Relaxed surfaces of LiRhZn3Pd3 (R-3m)

Miller indices refer to the conventional cell with roughly a = 8.4 Å, c = 5.2 Å. A slab's termination, or an adsorbate's site, needn't be the most stable one. Unless it was free, the lattice is the bulk crystal's, which may come from another functional.

A (10-11) slab (3 Li, 9 Pd, 3 Rh and 9 Zn atoms), relaxed in r2SCAN with the first 8 atoms held:
24
Lattice="5.1837 0 0 -1.7177 4.8908 0 0 0 24.9598" pbc="T T F"
Pd 0.889 1.255 11.418
Zn 3.481 1.255 11.418
Zn 0.031 3.7 11.418
Rh 2.622 3.7 11.418
Li 0.031 0.043 13.542
Pd 2.622 0.043 13.542
Pd -0.828 2.488 13.542
Zn 1.764 2.488 13.542
Zn 3.44 1.245 7.122
Zn 0.035 3.658 7.122
Pd 2.609 3.681 7.238
Rh 0.856 1.208 7.284
Zn 0.006 0.009 9.321
Pd 2.603 0.023 9.286
Pd -0.841 2.463 9.286
Li 1.754 2.475 9.307
Zn 3.514 1.27 15.633
Zn 0.034 3.736 15.633
Rh 0.922 1.3 15.702
Pd 2.623 3.702 15.698
Pd 2.648 0.067 17.687
Pd -0.814 2.521 17.687
Zn 0.061 0.086 17.785
Li 1.767 2.493 18.036

A (11-20) slab (3 Li, 9 Pd, 3 Rh and 9 Zn atoms), relaxed in r2SCAN with the first 8 atoms held:
24
Lattice="5.1837 0 0 1.7483 4.9123 0 0 0 24.9134" pbc="T T F"
Zn 1.733 1.228 11.399
Pd 4.325 1.228 11.399
Pd 2.607 3.684 11.399
Zn 5.199 3.684 11.399
Zn 0 0 13.514
Rh 2.592 0 13.514
Pd 0.874 2.456 13.514
Li 3.466 2.456 13.514
Zn 1.699 1.242 7.169
Pd 4.305 1.217 7.236
Pd 2.627 3.696 7.236
Zn 5.233 3.671 7.169
Li 0 0 9.301
Pd 2.592 0 9.279
Rh 0.874 2.456 9.275
Zn 3.466 2.456 9.306
Zn 1.748 1.222 15.6
Zn 5.184 3.69 15.6
Pd 4.336 1.218 15.661
Pd 2.596 3.694 15.661
Rh 0.874 2.456 17.6
Pd 2.592 0 17.663
Zn 3.466 2.456 17.807
Li 0 0 18.03

A (01-12) slab (5 Li, 15 Pd, 5 Rh and 15 Zn atoms), relaxed in r2SCAN:
40
Lattice="5.1837 0 0 0 8.4587 0 0 0 26.6208" pbc="T T F"
Zn 0.006 6.412 7.241
Pd 2.593 6.416 7.366
Li 1.728 4.047 8.164
Zn 1.674 0.087 8.379
Pd 4.325 4.309 8.471
Rh 4.299 8.416 8.507
Zn 3.394 2.123 9.497
Pd 0.789 2.105 9.622
Pd 0.898 6.324 9.631
Zn 3.474 6.346 9.722
Rh 2.567 4.177 10.808
Pd 2.583 0.036 10.854
Zn 5.177 4.226 10.866
Li 5.183 8.448 10.88
Zn 1.7 2.108 12.092
Pd 4.288 2.12 12.067
Zn 1.759 6.327 12.052
Pd 4.35 6.339 12.117
Zn 3.466 0.008 13.31
Pd 0.874 4.229 13.31
Li 3.466 4.221 13.31
Rh 0.874 8.441 13.31
Zn 0.049 2.108 14.529
Pd 2.582 6.339 14.504
Pd 2.644 2.12 14.554
Zn 5.173 6.327 14.569
Li 1.749 8.448 15.741
Pd 4.349 0.036 15.767
Zn 1.755 4.226 15.755
Rh 4.365 4.177 15.812
Zn 3.458 6.346 16.899
Pd 0.959 2.105 16.999
Pd 0.85 6.324 16.99
Zn 3.538 2.123 17.123
Pd 2.607 4.309 18.15
Rh 2.633 8.416 18.114
Zn 0.075 0.087 18.241
Li 0.02 4.047 18.457
Pd 4.339 6.416 19.255
Zn 1.743 6.412 19.38

A (11-23) slab (7 Li, 21 Pd, 7 Rh and 21 Zn atoms), relaxed in r2SCAN with the first 24 atoms held:
56
Lattice="5.1837 0 0 1.7177 12.9236 0 0 0 24.7894" pbc="T T F"
Li 0 0 10.385
Pd 2.592 0 10.385
Pd 0.859 6.462 10.385
Zn 3.451 6.462 10.385
Rh 2.592 4.152 11.189
Zn 5.184 4.152 11.189
Zn 3.451 10.614 11.189
Pd 6.043 10.614 11.189
Zn 1.733 1.843 11.993
Pd 4.325 1.843 11.993
Pd 2.592 8.305 11.993
Li 5.184 8.305 11.993
Zn 1.733 5.995 12.797
Pd 4.325 5.995 12.797
Rh 2.592 12.457 12.797
Zn 5.184 12.457 12.797
Pd 0.874 3.685 13.6
Li 3.466 3.685 13.6
Zn 1.733 10.147 13.6
Pd 4.325 10.147 13.6
Pd 2.607 1.376 14.404
Zn 5.199 1.376 14.404
Zn 3.466 7.838 14.404
Rh 6.058 7.838 14.404
Li 3.544 9.344 7.032
Zn 5.186 2.736 7.217
Pd 2.596 2.677 7.303
Pd 6.106 9.187 7.371
Zn 1.686 0.409 7.931
Zn 5.163 6.915 7.956
Pd 2.609 6.985 8.04
Rh 4.31 0.511 8.071
Li 1.707 4.641 8.7
Pd 4.303 4.634 8.736
Zn 5.13 11.138 8.689
Pd 2.549 11.109 8.762
Rh 4.33 8.813 9.535
Pd 0.879 2.317 9.596
Zn 3.47 2.332 9.631
Zn 1.759 8.783 9.651
Pd 2.56 5.53 15.217
Zn 5.161 5.512 15.159
Li 3.441 11.995 15.163
Pd 6.03 11.978 15.173
Rh 4.369 3.18 16.025
Pd 2.642 9.688 16.012
Zn 1.812 3.16 16.089
Zn 5.239 9.632 16.073
Pd 4.306 7.309 16.733
Pd 0.873 0.867 16.761
Zn 3.479 0.935 16.852
Li 1.717 7.499 17.057
Rh 4.38 11.559 17.428
Pd 0.844 5.045 17.46
Zn 3.446 4.991 17.552
Zn 1.754 11.512 17.56
